Relaxed structures: NaRuF6

Biaxial strain was applied to NaRuF6 in the (0001) plane. Positive strain is tensile. Indices refer to the conventional cell of the ordered crystal (R-3). The atoms and the rest of the lattice relaxed, so that the only stress is the imposed one.

NaRuF6 (R-3), spin-polarized, relaxed in MS1 (VASP):
{"group": "R-3", "cell": {"a": 5.418, "c": 14.634}, "sites": [["F", "18f", 0.0318, 0.7345, 0.5743], ["Na", "3a", 0, 0, 0], ["Ru", "3b", 0, 0, 0.5]]}

NaRuF6 (R-3), spin-polarized, relaxed in HSE06 (our DFT code) (doubtful: it relaxed to a cell whose proportions differ from the given one's by over 8%):
{"group": "R-3", "cell": {"a": 5.78, "c": 14.45}, "sites": [["F", "18f", 0.0386, 0.5772, 0.2407], ["Na", "3a", 0, 0, 0], ["Ru", "3b", 0, 0, 0.5]]}

NaRuF6 (R-3), spin-polarized, relaxed in BLYP (SIESTA):
{"group": "R-3", "cell": {"a": 5.158, "c": 15.027}, "sites": [["F", "18f", 0.0182, 0.3099, 0.4261], ["Na", "3a", 0, 0, 0], ["Ru", "3b", 0, 0, 0.5]]}

NaRuF6 (R-3), -1% biaxial strain in the (0001) plane, spin-polarized, relaxed in r2SCAN (our DFT code):
{"group": "R-3", "cell": {"a": 5.179, "c": 14.836}, "sites": [["F", "18f", 0.0077, 0.297, 0.5732], ["Na", "3a", 0, 0, 0], ["Ru", "3b", 0, 0, 0.5]]}

NaRuF6 (R-3), -1% biaxial strain in the (0001) plane, spin-polarized, relaxed in PBEsol (our DFT code) (doubtful: it relaxed to a cell whose proportions differ from the given one's by over 8%):
{"group": "R-3", "cell": {"a": 5.591, "c": 14.574}, "sites": [["F", "18f", 0.0383, 0.4248, 0.2407], ["Na", "3a", 0, 0, 0], ["Ru", "3b", 0, 0, 0.5]]}

NaRuF6 (R-3), -1% biaxial strain in the (0001) plane, spin-polarized, relaxed in MS1 (VASP):
{"group": "R-3", "cell": {"a": 5.364, "c": 14.727}, "sites": [["F", "18f", 0.0266, 0.2978, 0.574], ["Na", "3a", 0, 0, 0], ["Ru", "3b", 0, 0, 0.5]]}

NaRuF6 (R-3), -1% biaxial strain in the (0001) plane, spin-polarized, relaxed in HSE06 (our DFT code) (doubtful: it relaxed to a cell whose proportions differ from the given one's by over 8%):
{"group": "R-3", "cell": {"a": 5.724, "c": 14.517}, "sites": [["F", "18f", 0.0385, 0.4516, 0.2404], ["Na", "3a", 0, 0, 0], ["Ru", "3b", 0, 0, 0.5]]}

NaRuF6 (R-3), -0.5% biaxial strain in the (0001) plane, spin-polarized, relaxed in r2SCAN (our DFT code):
{"group": "R-3", "cell": {"a": 5.205, "c": 14.781}, "sites": [["F", "18f", 0.0096, 0.713, 0.5734], ["Na", "3a", 0, 0, 0], ["Ru", "3b", 0, 0, 0.5]]}

NaRuF6 (R-3), -0.5% biaxial strain in the (0001) plane, spin-polarized, relaxed in PBEsol (our DFT code) (doubtful: it relaxed to a cell whose proportions differ from the given one's by over 8%):
{"group": "R-3", "cell": {"a": 5.619, "c": 14.532}, "sites": [["F", "18f", 0.0385, 0.4282, 0.2408], ["Na", "3a", 0, 0, 0], ["Ru", "3b", 0, 0, 0.5]]}

NaRuF6 (R-3), -0.5% biaxial strain in the (0001) plane, spin-polarized, relaxed in MS1 (VASP):
{"group": "R-3", "cell": {"a": 5.391, "c": 14.681}, "sites": [["F", "18f", 0.0293, 0.7317, 0.5742], ["Na", "3a", 0, 0, 0], ["Ru", "3b", 0, 0, 0.5]]}

NaRuF6 (R-3), -0.5% biaxial strain in the (0001) plane, spin-polarized, relaxed in HSE06 (our DFT code) (doubtful: it relaxed to a cell whose proportions differ from the given one's by over 8%):
{"group": "R-3", "cell": {"a": 5.753, "c": 14.48}, "sites": [["F", "18f", 0.0385, 0.5818, 0.2405], ["Na", "3a", 0, 0, 0], ["Ru", "3b", 0, 0, 0.5]]}

NaRuF6 (R-3), +0.5% biaxial strain in the (0001) plane, spin-polarized, relaxed in r2SCAN (our DFT code):
{"group": "R-3", "cell": {"a": 5.257, "c": 14.676}, "sites": [["F", "18f", 0.0136, 0.7178, 0.5738], ["Na", "3a", 0, 0, 0], ["Ru", "3b", 0, 0, 0.5]]}

NaRuF6 (R-3), +0.5% biaxial strain in the (0001) plane, spin-polarized, relaxed in PBEsol (our DFT code) (doubtful: it relaxed to a cell whose proportions differ from the given one's by over 8%):
{"group": "R-3", "cell": {"a": 5.676, "c": 14.427}, "sites": [["F", "18f", 0.0392, 0.4346, 0.2413], ["Na", "3a", 0, 0, 0], ["Ru", "3b", 0, 0, 0.5]]}

NaRuF6 (R-3), +0.5% biaxial strain in the (0001) plane, spin-polarized, relaxed in MS1 (VASP):
{"group": "R-3", "cell": {"a": 5.445, "c": 14.576}, "sites": [["F", "18f", 0.0342, 0.297, 0.5746], ["Na", "3a", 0, 0, 0], ["Ru", "3b", 0, 0, 0.5]]}

NaRuF6 (R-3), +0.5% biaxial strain in the (0001) plane, spin-polarized, relaxed in HSE06 (our DFT code) (doubtful: it relaxed to a cell whose proportions differ from the given one's by over 8%):
{"group": "R-3", "cell": {"a": 5.811, "c": 14.406}, "sites": [["F", "18f", 0.0388, 0.4671, 0.2409], ["Na", "3a", 0, 0, 0], ["Ru", "3b", 0, 0, 0.5]]}

NaRuF6 (R-3), +1% biaxial strain in the (0001) plane, spin-polarized, relaxed in r2SCAN (our DFT code) (doubtful: two programs disagree under PBEsol):
{"group": "R-3", "cell": {"a": 5.283, "c": 14.633}, "sites": [["F", "18f", 0.0158, 0.2956, 0.574], ["Na", "3a", 0, 0, 0], ["Ru", "3b", 0, 0, 0.5]]}

NaRuF6 (R-3), +1% biaxial strain in the (0001) plane, spin-polarized, relaxed in PBEsol (our DFT code) (doubtful: two programs disagree under PBEsol):
{"group": "R-3", "cell": {"a": 5.704, "c": 14.383}, "sites": [["F", "18f", 0.0394, 0.4383, 0.2415], ["Na", "3a", 0, 0, 0], ["Ru", "3b", 0, 0, 0.5]]}

NaRuF6 (R-3), +1% biaxial strain in the (0001) plane, spin-polarized, relaxed in MS1 (VASP):
{"group": "R-3", "cell": {"a": 5.472, "c": 14.521}, "sites": [["F", "18f", 0.0366, 0.2967, 0.5748], ["Na", "3a", 0, 0, 0], ["Ru", "3b", 0, 0, 0.5]]}

NaRuF6 (R-3), +1% biaxial strain in the (0001) plane, other dimensions held, spin-polarized, relaxed in r2SCAN (our DFT code):
{"group": "R-3", "cell": {"a": 5.283, "c": 14.741}, "sites": [["F", "18f", 0.0183, 0.2966, 0.5735], ["Na", "3a", 0, 0, 0], ["Ru", "3b", 0, 0, 0.5]]}

NaRuF6 (R-3), +1% biaxial strain in the (0001) plane, other dimensions held, spin-polarized, relaxed in PBEsol (our DFT code) (doubtful: it relaxed to a cell whose proportions differ from the given one's by over 8%):
{"group": "R-3", "cell": {"a": 5.704, "c": 14.493}, "sites": [["F", "18f", 0.0384, 0.441, 0.241], ["Na", "3a", 0, 0, 0], ["Ru", "3b", 0, 0, 0.5]]}

NaRuF6 (R-3), +1% biaxial strain in the (0001) plane, other dimensions held, spin-polarized, relaxed in MS1 (VASP):
{"group": "R-3", "cell": {"a": 5.472, "c": 14.632}, "sites": [["F", "18f", 0.0353, 0.4089, 0.241], ["Na", "3a", 0, 0, 0], ["Ru", "3b", 0, 0, 0.5]]}
